Relaxed point defects in In3Ga3Au2O12Ag4 (C2/m)

Each is one defect in a periodic cell, named by the atoms that it adds and removes. Nearby atoms may have rearranged, and its site needn't be the most stable one. Unless it was free, the lattice is the bulk crystal's, which may come from another functional.

O in place of one In atom (Ag20Au10Ga15In14O61, charge -1, atomic moments summing to 1.8 μB), loosely relaxed in r2SCAN:
120
Lattice="8.1344 7.8463 0.0007 8.1344 -7.8463 0.0007 -0.001 0 -12.5349" pbc="T T T"
In 5.45 -3.025 -12.511
In 13.598 -1.565 -12.527
In 13.596 1.597 -12.521
In 8.172 1.54 -12.365
In 5.41 3.129 -12.337
O 7.266 -6.276 -11.402
O 9.975 -4.714 -11.437
O 7.267 -3.135 -11.397
O 9.965 -1.557 -11.435
O 1.835 0.003 -11.417
O 12.667 0.012 -11.374
O 10.053 1.594 -11.385
O 7.261 3.148 -11.354
O 12.67 3.157 -11.381
O 9.98 4.721 -11.439
O 7.259 6.282 -11.397
O 12.629 -3.064 -11.324
O 4.499 -1.607 -11.326
O 7.351 0.005 -11.292
O 4.456 1.668 -11.262
Ag 7.234 -6.275 -9.319
Ag 9.962 -4.704 -9.335
Ag 7.221 -3.132 -9.319
Au 12.616 -3.092 -9.27
Au 4.478 -1.6 -9.325
Ag 9.939 -1.554 -9.331
Ag 1.841 -0.003 -9.327
Ag 7.223 -0.005 -9.279
Au 12.641 0.006 -9.313
Au 4.471 1.611 -9.267
Ag 9.99 1.574 -9.293
Ag 7.221 3.136 -9.265
Au 12.638 3.132 -9.326
Ag 9.976 4.707 -9.334
Ag 7.228 6.276 -9.307
O 4.483 -1.583 -7.253
O 12.621 3.125 -7.255
O 7.22 -6.286 -7.221
O 9.942 -4.71 -7.206
O 7.227 -3.151 -7.222
O 12.624 -3.139 -7.211
O 9.938 -1.57 -7.204
O 1.785 -0.009 -7.216
O 7.22 -0.001 -7.199
O 12.621 -0.006 -7.245
O 4.486 1.575 -7.211
O 9.931 1.567 -7.183
O 7.218 3.138 -7.175
O 9.924 4.691 -7.207
O 7.211 6.262 -7.205
Ga 8.119 -4.715 -6.273
Ga 5.428 -3.151 -6.295
Ga 10.8 -3.143 -6.265
Ga 2.666 -1.582 -6.297
Ga 8.12 -1.577 -6.272
Ga 13.569 -1.574 -6.252
Ga 5.421 -0.013 -6.291
Ga 10.804 -0.005 -6.266
Ga 16.253 -0.008 -6.273
Ga 2.664 1.563 -6.28
Ga 13.568 1.566 -6.28
Ga 10.802 3.134 -6.266
Ga 8.117 1.562 -6.243
Ga 5.429 3.133 -6.236
Ga 8.118 4.701 -6.245
O 6.293 -1.583 -5.363
O 9.017 -6.282 -5.325
O 6.299 -4.715 -5.34
O 3.613 -3.154 -5.313
O 9.019 -3.143 -5.321
O 11.747 -1.565 -5.29
O 3.603 -0.017 -5.339
O 9.019 -0.01 -5.307
O 14.435 -0.001 -5.335
O 6.296 1.554 -5.328
O 11.757 1.563 -5.298
O 3.61 3.14 -5.272
O 9.022 3.131 -5.29
O 6.299 4.706 -5.295
O 9.019 6.268 -5.322
Au 3.624 -3.154 -3.251
Ag 6.324 -1.639 -3.285
Au 3.537 -0.013 -3.294
Ag 9.046 -6.264 -3.226
Ag 6.301 -4.7 -3.218
Ag 9.042 -3.128 -3.226
Au 11.774 -1.565 -3.233
Ag 9.023 0.016 -3.208
Ag 14.45 0.004 -3.225
Ag 6.182 1.417 -3.227
Au 11.774 1.565 -3.238
Au 3.659 3.144 -3.207
Ag 9.014 3.097 -3.191
Ag 6.297 4.662 -3.175
Ag 9.045 6.263 -3.223
O 6.405 -1.655 -1.271
O 3.495 0.015 -1.314
O 3.641 -3.142 -1.206
O 9.051 -3.096 -1.151
O 11.796 -1.567 -1.181
O 11.785 1.569 -1.186
O 3.705 3.15 -1.152
O 9.068 -6.252 -1.147
O 6.315 -4.672 -1.119
O 14.473 0.001 -1.13
O 9.028 0.058 -1.129
O 6.229 1.383 -1.079
O 8.983 3.067 -1.104
O 6.307 4.612 -1.068
O 9.064 6.262 -1.144
O 5.657 0.294 -0.458
In 8.157 -4.689 -0.022
In 10.836 -3.134 -0.022
In 2.814 -1.516 -0.016
In 8.078 -1.509 0.002
In 0.046 0.009 -0.021
In 10.853 0.001 -0.027
In 2.798 1.533 -0.015
In 10.866 3.162 -0.041
In 8.167 4.714 -0.003

O in place of one In atom (Ag20Au10Ga15In14O61, charge -3), loosely relaxed in r2SCAN:
120
Lattice="8.1344 7.8463 0.0007 8.1344 -7.8463 0.0007 -0.001 0 -12.5349" pbc="T T T"
In 10.881 -3.165 -12.523
In 13.602 -1.604 -12.498
In 8.09 -1.522 -12.452
In 13.599 1.555 -12.487
In 5.475 3.005 -12.522
In 5.451 -3.057 -12.437
O 7.279 -6.303 -11.373
O 9.996 -4.758 -11.416
O 7.284 -3.18 -11.371
O 12.693 -3.17 -11.353
O 10.018 -1.6 -11.394
O 1.846 -0.007 -11.404
O 9.991 1.586 -11.438
O 7.282 3.156 -11.378
O 9.986 4.729 -11.44
O 7.274 6.274 -11.381
O 12.66 -0.024 -11.346
O 4.524 1.594 -11.308
O 12.663 3.104 -11.343
O 4.432 -1.701 -11.215
O 7.494 0.028 -11.219
Ag 7.233 -6.266 -9.299
Ag 9.969 -4.713 -9.324
Ag 7.225 -3.126 -9.306
Au 12.641 -3.132 -9.304
Au 4.417 -1.616 -9.259
Ag 9.957 -1.552 -9.31
Ag 1.837 0.017 -9.321
Au 12.631 0.002 -9.292
Ag 7.309 0.058 -9.259
Au 4.485 1.605 -9.323
Ag 9.934 1.59 -9.339
Au 12.624 3.127 -9.3
Ag 7.222 3.15 -9.312
Ag 9.943 4.721 -9.343
Ag 7.23 6.286 -9.306
O 7.189 -6.246 -7.197
O 9.909 -4.673 -7.195
O 7.207 -3.132 -7.214
O 12.598 -3.094 -7.23
O 4.421 -1.545 -7.215
O 9.924 -1.539 -7.19
O 1.754 0.036 -7.202
O 12.602 0.031 -7.222
O 7.206 0.062 -7.207
O 4.454 1.62 -7.244
O 9.925 1.606 -7.198
O 7.195 3.186 -7.208
O 12.599 3.155 -7.229
O 9.902 4.736 -7.202
O 7.189 6.314 -7.204
Ga 5.394 -3.115 -6.294
Ga 10.779 -3.109 -6.252
Ga 2.638 -1.535 -6.27
Ga 8.102 -1.532 -6.292
Ga 10.782 0.036 -6.254
Ga 16.227 0.034 -6.259
Ga 5.385 0.059 -6.312
Ga 2.642 1.603 -6.275
Ga 8.093 1.608 -6.265
Ga 5.405 3.176 -6.266
Ga 10.775 3.172 -6.264
Ga 8.092 4.741 -6.264
Ga 8.093 -4.672 -6.246
Ga 13.544 -1.538 -6.249
Ga 13.547 1.604 -6.241
O 6.258 -1.512 -5.47
O 6.265 1.607 -5.351
O 8.991 -6.239 -5.314
O 6.27 -4.671 -5.313
O 3.584 -3.126 -5.294
O 8.994 -3.098 -5.305
O 11.731 -1.536 -5.278
O 3.581 0.045 -5.33
O 8.999 0.034 -5.324
O 14.413 0.031 -5.313
O 11.73 1.593 -5.28
O 3.589 3.179 -5.296
O 8.991 3.166 -5.318
O 6.276 4.743 -5.321
O 8.992 6.307 -5.317
Ag 6.335 -1.605 -3.457
Au 3.567 0.015 -3.262
Ag 6.31 1.595 -3.25
Ag 9.05 -6.257 -3.209
Ag 6.284 -4.693 -3.166
Au 3.642 -3.142 -3.223
Ag 9.056 -3.107 -3.177
Au 11.769 -1.552 -3.208
Ag 9.008 -0.004 -3.217
Ag 14.444 0.01 -3.192
Au 11.764 1.57 -3.213
Ag 9.02 3.132 -3.215
Au 3.623 3.161 -3.226
Ag 6.301 4.694 -3.192
Ag 9.06 6.286 -3.21
O 6.691 -2.154 -1.601
O 3.527 0.005 -1.287
O 6.415 1.684 -1.251
O 3.694 -3.165 -1.179
O 11.804 -1.563 -1.16
O 11.801 1.543 -1.167
O 3.659 3.158 -1.187
O 9.076 -6.275 -1.134
O 6.312 -4.736 -1.059
O 9.101 -3.121 -1.087
O 9.057 -0.044 -1.146
O 14.484 -0.019 -1.099
O 9.074 3.101 -1.145
O 6.331 4.697 -1.101
O 9.084 6.252 -1.134
O 6.061 -1.116 -0.669
In 8.177 -4.713 -0.014
In 2.854 -1.515 -0.027
In 0.065 -0.014 -0.002
In 10.833 -0.008 -0.004
In 2.843 1.507 -0.019
In 8.057 1.501 -0.011
In 10.862 3.147 -0.022
In 8.175 4.683 -0.015

O in place of one In atom (Ag20Au10Ga15In14O61, charge -2, atomic moments summing to 0.9 μB), loosely relaxed in r2SCAN:
120
Lattice="8.1344 7.8463 0.0007 8.1344 -7.8463 0.0007 -0.001 0 -12.5349" pbc="T T T"
In 10.835 -3.162 -12.528
In 5.457 -3.06 -12.529
In 13.598 -1.593 -12.51
In 2.809 1.502 -12.526
In 13.592 1.557 -12.494
In 8.162 1.516 -12.405
In 5.42 3.075 -12.343
O 7.266 -6.308 -11.377
O 9.96 -4.74 -11.414
O 7.268 -3.163 -11.385
O 9.943 -1.58 -11.437
O 1.839 -0.029 -11.395
O 12.652 -0.019 -11.358
O 10.043 1.57 -11.393
O 7.273 3.127 -11.357
O 12.67 3.129 -11.369
O 9.984 4.706 -11.432
O 7.263 6.261 -11.378
O 12.637 -3.09 -11.315
O 4.505 -1.648 -11.326
O 7.33 -0.01 -11.345
O 4.41 1.711 -11.196
Ag 7.235 -6.284 -9.301
Ag 9.942 -4.708 -9.317
Ag 7.22 -3.142 -9.319
Au 12.614 -3.095 -9.266
Au 4.481 -1.611 -9.331
Ag 9.918 -1.562 -9.339
Ag 1.846 -0.007 -9.31
Ag 7.205 -0.008 -9.329
Au 12.633 -0.005 -9.301
Ag 9.978 1.563 -9.306
Ag 7.222 3.136 -9.279
Au 12.636 3.122 -9.318
Ag 9.975 4.711 -9.335
Ag 7.23 6.273 -9.297
Au 4.439 1.644 -9.224
O 4.472 -1.57 -7.256
O 7.212 -6.276 -7.201
O 9.931 -4.703 -7.184
O 7.218 -3.146 -7.221
O 12.616 -3.127 -7.202
O 9.94 -1.567 -7.208
O 1.775 0.007 -7.197
O 7.217 0.007 -7.238
O 12.618 0.003 -7.231
O 4.465 1.589 -7.18
O 9.935 1.58 -7.196
O 12.617 3.133 -7.246
O 7.213 3.165 -7.191
O 9.922 4.71 -7.207
O 7.204 6.279 -7.194
Ga 8.111 -4.701 -6.256
Ga 5.423 -3.135 -6.289
Ga 2.662 -1.566 -6.288
Ga 8.111 -1.562 -6.291
Ga 5.414 -0.007 -6.302
Ga 10.799 0.003 -6.268
Ga 16.246 0.004 -6.255
Ga 8.118 1.573 -6.285
Ga 13.562 1.579 -6.259
Ga 10.799 3.149 -6.267
Ga 10.789 -3.134 -6.247
Ga 13.563 -1.563 -6.239
Ga 2.655 1.572 -6.246
Ga 5.418 3.153 -6.241
Ga 8.115 4.714 -6.246
O 6.288 -1.556 -5.379
O 6.303 1.561 -5.382
O 9.007 -6.271 -5.303
O 6.291 -4.698 -5.329
O 3.608 -3.142 -5.314
O 9.005 -3.123 -5.318
O 11.739 -1.555 -5.28
O 3.6 -0.013 -5.328
O 9.011 0.003 -5.334
O 14.427 0.007 -5.316
O 11.747 1.571 -5.292
O 9.018 3.139 -5.307
O 3.603 3.157 -5.254
O 6.295 4.713 -5.291
O 9.012 6.275 -5.315
Ag 6.313 -1.615 -3.294
Au 3.548 -0.013 -3.276
Ag 6.323 1.535 -3.323
Ag 9.051 -6.272 -3.198
Ag 6.301 -4.697 -3.197
Au 3.621 -3.159 -3.248
Ag 9.028 -3.132 -3.216
Au 11.767 -1.57 -3.219
Ag 9.023 0.002 -3.231
Ag 14.45 0.001 -3.2
Au 11.771 1.556 -3.227
Au 3.655 3.141 -3.184
Ag 9.04 3.108 -3.196
Ag 6.296 4.676 -3.162
Ag 9.049 6.262 -3.212
O 6.461 -1.858 -1.316
O 3.487 -0.001 -1.297
O 6.399 1.71 -1.271
O 3.633 -3.172 -1.206
O 11.796 -1.589 -1.169
O 9.041 0.034 -1.155
O 11.786 1.536 -1.175
O 9.071 -6.278 -1.122
O 6.316 -4.759 -1.103
O 9.083 -3.142 -1.143
O 14.477 -0.028 -1.108
O 3.702 3.129 -1.131
O 9.019 3.07 -1.106
O 6.31 4.629 -1.057
O 9.066 6.247 -1.135
O 5.693 0.6 -0.709
In 8.154 -4.709 -0.012
In 2.826 -1.533 -0.02
In 8.045 -1.528 -0.042
In 0.053 -0.015 0.001
In 10.838 -0.031 -0.025
In 10.871 3.14 -0.029
In 8.171 4.695 -0.002

Ag in place of one O atom (Ag21Au10Ga15In15O59, charge +1), loosely relaxed in r2SCAN:
120
Lattice="8.1344 7.8463 0.0007 8.1344 -7.8463 0.0007 -0.001 0 -12.5349" pbc="T T T"
In 5.433 -3.144 -12.502
In 10.822 -3.14 -12.524
In 8.129 -1.572 -12.51
In 13.553 -1.57 -12.501
In 5.43 0 -12.507
In 10.823 0.001 -12.53
In 8.13 1.573 -12.51
In 13.553 1.571 -12.502
In 5.434 3.146 -12.501
In 10.821 3.142 -12.524
O 1.796 0.001 -11.518
O 7.244 -6.307 -11.413
O 9.947 -4.73 -11.407
O 7.236 -3.152 -11.367
O 4.502 -1.576 -11.359
O 9.951 -1.571 -11.382
O 7.229 0 -11.363
O 4.504 1.577 -11.358
O 9.951 1.571 -11.382
O 7.237 3.153 -11.368
O 9.946 4.732 -11.408
O 7.244 6.307 -11.412
O 12.622 -3.142 -11.328
O 12.628 0 -11.337
O 12.622 3.142 -11.329
Ag 0.703 -0.009 -9.622
Ag 6.931 -6.02 -9.321
Ag 9.969 -4.799 -9.307
Au 12.579 -3.174 -9.276
Ag 7.294 -3.097 -9.295
Au 4.624 -1.645 -9.316
Ag 9.972 -1.569 -9.29
Ag 7.271 0.001 -9.285
Au 12.625 0 -9.283
Au 4.625 1.647 -9.315
Ag 9.974 1.569 -9.29
Ag 7.295 3.097 -9.296
Au 12.582 3.173 -9.276
Ag 9.968 4.792 -9.308
Ag 6.924 6.013 -9.321
Ag 2.704 0.001 -8.163
O 7.213 -6.25 -7.221
O 10.015 -4.67 -7.186
O 7.297 -3.139 -7.204
O 12.655 -3.143 -7.217
O 4.635 -1.61 -7.23
O 9.986 -1.561 -7.18
O 7.299 0 -7.192
O 12.643 0 -7.225
O 4.633 1.611 -7.23
O 9.986 1.56 -7.179
O 7.297 3.139 -7.205
O 12.657 3.142 -7.216
O 10.014 4.668 -7.188
O 7.212 6.25 -7.221
Ga 8.179 -4.707 -6.288
Ga 16.171 -0.001 -6.302
Ga 8.179 4.707 -6.289
Ga 5.535 -3.158 -6.237
Ga 10.852 -3.105 -6.246
Ga 2.794 -1.703 -6.18
Ga 8.188 -1.569 -6.234
Ga 13.583 -1.581 -6.244
Ga 5.547 0 -6.241
Ga 10.847 0 -6.243
Ga 8.188 1.569 -6.234
Ga 13.583 1.581 -6.244
Ga 2.795 1.704 -6.177
Ga 10.853 3.105 -6.246
Ga 5.535 3.158 -6.238
O 9.103 -6.369 -5.442
O 3.643 0.001 -5.357
O 9.103 6.369 -5.442
O 6.368 -4.714 -5.315
O 3.7 -3.167 -5.251
O 9.075 -3.157 -5.298
O 6.377 -1.572 -5.299
O 11.797 -1.568 -5.263
O 9.079 0 -5.286
O 14.454 0 -5.332
O 6.377 1.572 -5.299
O 11.798 1.567 -5.262
O 9.075 3.158 -5.299
O 6.368 4.713 -5.316
O 3.7 3.168 -5.249
Ag 9.067 -6.296 -3.31
Au 3.649 0.001 -3.262
Ag 9.07 6.298 -3.311
Ag 6.333 -4.708 -3.203
Au 3.664 -3.15 -3.192
Ag 9.064 -3.146 -3.205
Ag 6.344 -1.566 -3.189
Au 11.777 -1.571 -3.2
Ag 9.067 0 -3.193
Ag 14.42 0 -3.228
Ag 6.344 1.566 -3.189
Au 11.777 1.572 -3.2
Ag 9.063 3.148 -3.206
Au 3.663 3.151 -3.19
Ag 6.331 4.706 -3.204
O 9.032 -6.239 -1.22
O 3.633 -3.149 -1.151
O 3.648 0 -1.197
O 9.031 6.24 -1.221
O 6.298 -4.711 -1.108
O 9.028 -3.133 -1.126
O 6.312 -1.572 -1.098
O 11.752 -1.571 -1.147
O 9.023 0.001 -1.115
O 14.396 0 -1.141
O 6.312 1.573 -1.098
O 11.752 1.573 -1.147
O 3.633 3.15 -1.15
O 9.028 3.134 -1.127
O 6.297 4.712 -1.109
In 16.262 0 -0.156
In 8.129 -4.715 -0.006
In 2.694 -1.567 -0.045
In 2.696 1.567 -0.044
In 8.13 4.715 -0.007

Ag in place of one Ga atom (Ag21Au10Ga14In15O60, charge -2), loosely relaxed in r2SCAN:
120
Lattice="8.1344 7.8463 0.0007 8.1344 -7.8463 0.0007 -0.001 0 -12.5349" pbc="T T T"
In 5.425 -3.136 -12.517
In 8.125 -1.564 -12.511
In 13.563 -1.575 -12.523
In 5.426 -0.001 -12.499
In 10.825 0 -12.513
In 8.126 1.564 -12.51
In 13.564 1.574 -12.523
In 5.426 3.137 -12.517
O 7.241 -6.283 -11.423
O 9.944 -4.716 -11.423
O 7.232 -3.152 -11.403
O 12.636 -3.137 -11.359
O 4.493 -1.568 -11.367
O 9.948 -1.575 -11.385
O 1.809 0 -11.443
O 7.221 -0.001 -11.361
O 12.646 -0.001 -11.357
O 4.493 1.567 -11.367
O 9.949 1.575 -11.384
O 12.636 3.136 -11.358
O 7.231 3.151 -11.402
O 9.943 4.717 -11.423
O 7.241 6.282 -11.424
Ag 1.825 0.002 -9.353
Ag 7.226 -6.286 -9.338
Ag 9.946 -4.693 -9.312
Ag 7.234 -3.16 -9.325
Au 12.63 -3.094 -9.29
Au 4.438 -1.679 -9.303
Ag 9.964 -1.566 -9.272
Ag 7.295 0 -9.272
Au 12.632 0.002 -9.291
Ag 9.963 1.566 -9.271
Au 4.441 1.685 -9.303
Au 12.63 3.097 -9.289
Ag 7.235 3.161 -9.324
Ag 9.944 4.694 -9.312
Ag 7.226 6.288 -9.339
O 7.224 -6.297 -7.263
O 7.265 -3.188 -7.267
O 4.341 -1.887 -7.295
O 1.779 0.001 -7.275
O 4.342 1.89 -7.294
O 7.266 3.188 -7.266
O 7.224 6.299 -7.263
O 9.924 -4.688 -7.213
O 12.644 -3.072 -7.237
O 10.019 -1.583 -7.168
O 7.592 0.001 -7.247
O 12.64 0.001 -7.238
O 10.018 1.584 -7.167
O 12.643 3.073 -7.236
O 9.924 4.689 -7.213
Ga 8.13 -4.704 -6.298
Ga 5.468 -3.162 -6.271
Ga 10.841 -3.146 -6.252
Ga 2.662 -1.579 -6.288
Ga 13.592 -1.553 -6.277
Ga 0.001 0.001 -6.315
Ga 2.663 1.58 -6.288
Ga 13.592 1.553 -6.276
Ga 10.841 3.147 -6.252
Ga 5.47 3.163 -6.27
Ga 8.129 4.706 -6.297
Ga 8.171 -1.581 -6.242
Ag 5.439 0.001 -6.227
Ga 10.829 0 -6.227
Ga 8.171 1.582 -6.241
O 8.982 -6.262 -5.36
O 6.325 -4.77 -5.353
O 6.325 4.771 -5.352
O 8.983 6.263 -5.359
O 3.621 -3.186 -5.257
O 9.081 -3.165 -5.32
O 11.798 -1.551 -5.258
O 14.463 0 -5.345
O 11.797 1.551 -5.257
O 3.621 3.185 -5.257
O 9.08 3.166 -5.319
O 6.519 -1.895 -5.241
O 3.267 0.001 -5.236
O 9.107 0 -5.235
O 6.518 1.894 -5.241
Ag 9.027 -6.265 -3.272
Ag 9.027 6.265 -3.272
Ag 6.31 -4.711 -3.248
Au 3.627 -3.17 -3.222
Ag 9.049 -3.133 -3.237
Ag 6.329 -1.612 -3.21
Au 11.791 -1.555 -3.214
Au 3.507 0 -3.234
Ag 9.067 0 -3.178
Ag 14.447 0 -3.242
Ag 6.332 1.617 -3.209
Au 11.79 1.557 -3.213
Ag 9.05 3.135 -3.236
Au 3.626 3.173 -3.222
Ag 6.31 4.712 -3.247
O 9.031 -6.27 -1.178
O 3.622 -3.147 -1.16
O 3.64 0.001 -1.171
O 3.623 3.148 -1.16
O 9.03 6.271 -1.177
O 6.3 -4.703 -1.134
O 9.029 -3.121 -1.142
O 6.307 -1.559 -1.108
O 11.752 -1.561 -1.15
O 9.03 0 -1.104
O 14.433 0 -1.135
O 6.307 1.56 -1.108
O 11.753 1.562 -1.148
O 9.029 3.121 -1.141
O 6.3 4.703 -1.134
In 8.132 -4.709 -0.031
In 10.826 -3.134 -0.002
In 2.695 -1.564 -0.034
In 0.004 0.001 -0.044
In 2.695 1.565 -0.035
In 10.825 3.135 -0.001
In 8.132 4.707 -0.03

Ag in place of one Ga atom (Ag21Au10Ga14In15O60, charge -1, atomic moments summing to 1 μB), relaxed in r2SCAN:
120
Lattice="8.1344 7.8463 0.0007 8.1344 -7.8463 0.0007 -0.001 0 -12.5349" pbc="T T T"
In 5.422 -3.141 -12.512
In 8.122 -1.57 -12.502
In 13.561 -1.568 -12.521
In 5.422 0 -12.497
In 10.83 0 -12.525
In 8.122 1.569 -12.504
In 13.561 1.568 -12.52
In 5.423 3.141 -12.519
O 1.817 0.001 -11.452
O 7.238 -6.281 -11.414
O 9.947 -4.715 -11.43
O 7.227 -3.155 -11.392
O 12.633 -3.132 -11.361
O 4.487 -1.572 -11.367
O 9.952 -1.573 -11.388
O 7.22 0 -11.35
O 12.64 0 -11.355
O 4.487 1.572 -11.375
O 9.951 1.573 -11.388
O 12.632 3.131 -11.357
O 7.226 3.154 -11.394
O 9.946 4.715 -11.428
O 7.238 6.281 -11.414
Ag 1.84 0.001 -9.353
Ag 7.235 -6.287 -9.331
Ag 9.942 -4.693 -9.326
Ag 7.238 -3.162 -9.314
Au 12.635 -3.101 -9.296
Au 4.47 -1.647 -9.307
Ag 9.956 -1.565 -9.282
Ag 7.232 0 -9.256
Au 12.634 0.002 -9.294
Ag 9.956 1.567 -9.283
Au 4.46 1.665 -9.318
Au 12.636 3.11 -9.293
Ag 7.236 3.162 -9.316
Ag 9.947 4.697 -9.323
Ag 7.234 6.288 -9.33
O 4.404 -1.82 -7.288
O 1.818 -0.001 -7.254
O 4.381 1.851 -7.307
O 7.238 -6.298 -7.249
O 9.932 -4.679 -7.221
O 7.261 -3.181 -7.246
O 12.636 -3.069 -7.24
O 9.971 -1.566 -7.173
O 7.392 -0.004 -7.181
O 12.633 0.002 -7.237
O 9.971 1.568 -7.174
O 12.637 3.078 -7.236
O 7.261 3.178 -7.246
O 9.939 4.683 -7.218
O 7.239 6.296 -7.247
Ga 8.139 -4.715 -6.291
Ga 5.467 -3.185 -6.264
Ga 10.833 -3.134 -6.258
Ga 2.68 -1.595 -6.307
Ga 13.592 -1.548 -6.275
Ga 0.014 0 -6.305
Ga 13.593 1.548 -6.275
Ga 2.679 1.6 -6.315
Ga 10.833 3.135 -6.256
Ga 5.458 3.184 -6.279
Ga 8.139 4.715 -6.291
Ga 8.157 -1.603 -6.217
Ag 5.445 0 -6.233
Ga 10.821 0 -6.231
Ga 8.157 1.598 -6.224
O 9.031 -6.277 -5.355
O 6.329 4.762 -5.35
O 9.03 6.275 -5.353
O 6.331 -4.772 -5.348
O 3.626 -3.177 -5.272
O 9.073 -3.17 -5.312
O 11.783 -1.552 -5.268
O 3.469 0.005 -5.289
O 9.067 0.001 -5.262
O 14.467 -0.002 -5.343
O 11.782 1.554 -5.269
O 6.445 1.824 -5.26
O 3.625 3.18 -5.274
O 9.066 3.166 -5.313
O 6.468 -1.856 -5.239
Ag 9.043 -6.273 -3.265
Au 3.59 0.002 -3.254
Ag 9.043 6.274 -3.262
Ag 6.308 -4.727 -3.238
Au 3.626 -3.161 -3.229
Ag 9.052 -3.141 -3.226
Ag 6.337 -1.638 -3.189
Au 11.77 -1.556 -3.218
Ag 9.047 0.001 -3.185
Ag 14.443 0 -3.237
Ag 6.331 1.632 -3.199
Au 11.77 1.56 -3.218
Ag 9.05 3.141 -3.226
Au 3.626 3.164 -3.232
Ag 6.307 4.726 -3.241
O 9.026 -6.273 -1.176
O 3.627 -3.15 -1.171
O 11.754 -1.562 -1.157
O 3.638 0 -1.191
O 11.754 1.563 -1.157
O 3.627 3.152 -1.175
O 9.028 6.274 -1.174
O 6.298 -4.706 -1.13
O 9.026 -3.121 -1.138
O 6.305 -1.562 -1.097
O 9.023 0 -1.103
O 14.432 0.001 -1.135
O 6.307 1.561 -1.104
O 9.026 3.123 -1.138
O 6.3 4.708 -1.133
In 8.13 -4.707 -0.024
In 10.828 -3.135 -0.009
In 2.699 -1.571 -0.045
In 16.264 0.001 -0.033
In 2.698 1.573 -0.049
In 10.829 3.135 -0.008
In 8.128 4.708 -0.024

Ag in place of one In atom (Ag21Au10Ga15In14O60, charge -2), loosely relaxed in r2SCAN:
120
Lattice="8.1344 7.8463 0.0007 8.1344 -7.8463 0.0007 -0.001 0 -12.5349" pbc="T T T"
In 5.442 -3.091 -12.53
In 13.573 -1.572 -12.514
Ag 5.426 0 -12.468
In 8.107 1.552 -12.527
In 13.575 1.574 -12.515
In 5.44 3.096 -12.505
O 7.244 -6.286 -11.393
O 9.942 -4.714 -11.422
O 7.246 -3.153 -11.384
O 12.652 -3.116 -11.357
O 9.98 -1.583 -11.422
O 1.819 -0.001 -11.417
O 12.642 0.003 -11.361
O 9.985 1.589 -11.422
O 12.652 3.128 -11.37
O 7.253 3.159 -11.373
O 9.949 4.718 -11.43
O 7.243 6.288 -11.392
O 4.419 -1.726 -11.278
O 7.432 0 -11.281
O 4.41 1.74 -11.257
Ag 7.231 -6.276 -9.315
Ag 9.953 -4.706 -9.328
Ag 7.221 -3.131 -9.311
Au 12.637 -3.124 -9.305
Au 4.468 -1.632 -9.28
Ag 9.954 -1.568 -9.323
Ag 1.843 -0.002 -9.33
Ag 7.309 -0.001 -9.266
Au 12.633 0 -9.306
Au 4.466 1.631 -9.264
Ag 9.955 1.572 -9.323
Ag 7.222 3.133 -9.301
Au 12.637 3.126 -9.318
Ag 9.955 4.708 -9.336
Ag 7.23 6.275 -9.313
O 12.632 3.13 -7.25
O 7.228 -6.28 -7.218
O 9.948 -4.707 -7.206
O 7.232 -3.144 -7.213
O 12.633 -3.132 -7.236
O 4.498 -1.575 -7.224
O 9.951 -1.57 -7.199
O 1.803 -0.001 -7.217
O 7.228 0.002 -7.188
O 12.632 -0.002 -7.242
O 4.5 1.577 -7.208
O 9.949 1.569 -7.2
O 7.228 3.14 -7.203
O 9.944 4.703 -7.213
O 7.224 6.274 -7.215
Ga 8.131 -4.708 -6.271
Ga 5.441 -3.141 -6.272
Ga 10.815 -3.139 -6.269
Ga 2.679 -1.571 -6.284
Ga 8.129 -1.571 -6.263
Ga 13.578 -1.572 -6.264
Ga 5.438 -0.001 -6.259
Ga 10.815 0 -6.27
Ga 2.679 1.567 -6.276
Ga 8.129 1.569 -6.258
Ga 13.578 1.569 -6.272
Ga 5.442 3.138 -6.252
Ga 10.815 3.137 -6.277
Ga 8.13 4.705 -6.267
Ga 8.131 7.844 -6.276
O 9.027 -6.277 -5.331
O 6.308 -4.712 -5.34
O 3.622 -3.151 -5.305
O 9.03 -3.139 -5.323
O 6.308 -1.575 -5.345
O 11.765 -1.565 -5.292
O 3.614 -0.004 -5.329
O 9.038 -0.001 -5.321
O 14.447 0 -5.337
O 6.311 1.568 -5.33
O 11.766 1.567 -5.298
O 9.034 3.138 -5.321
O 3.62 3.15 -5.292
O 6.31 4.71 -5.327
O 9.028 6.272 -5.333
Au 3.548 -0.002 -3.273
Ag 9.046 -6.274 -3.227
Ag 6.307 -4.7 -3.218
Au 3.631 -3.146 -3.241
Ag 9.04 -3.133 -3.22
Ag 6.336 -1.611 -3.25
Au 11.769 -1.567 -3.228
Ag 9.031 0 -3.225
Ag 14.445 -0.001 -3.222
Ag 6.319 1.586 -3.23
Au 11.772 1.565 -3.232
Au 3.629 3.146 -3.228
Ag 9.037 3.129 -3.22
Ag 6.303 4.691 -3.207
Ag 9.045 6.268 -3.23
O 3.476 0.004 -1.278
O 3.634 -3.152 -1.194
O 6.402 -1.699 -1.223
O 11.776 -1.562 -1.176
O 9.054 0.005 -1.155
O 11.777 1.564 -1.179
O 6.393 1.696 -1.198
O 3.637 3.155 -1.182
O 9.026 6.264 -1.151
O 9.03 -6.262 -1.145
O 6.307 -4.721 -1.121
O 9.058 -3.133 -1.14
O 14.451 -0.001 -1.125
O 9.052 3.135 -1.142
O 6.305 4.716 -1.111
In 8.137 -4.699 -0.012
In 10.848 -3.15 -0.01
In 2.743 -1.548 -0.035
In 8.106 -1.547 -0.002
In 0.022 0.001 -0.015
In 10.83 0.001 -0.016
In 2.747 1.553 -0.024
In 10.846 3.152 -0.02
In 8.137 4.703 -0.011
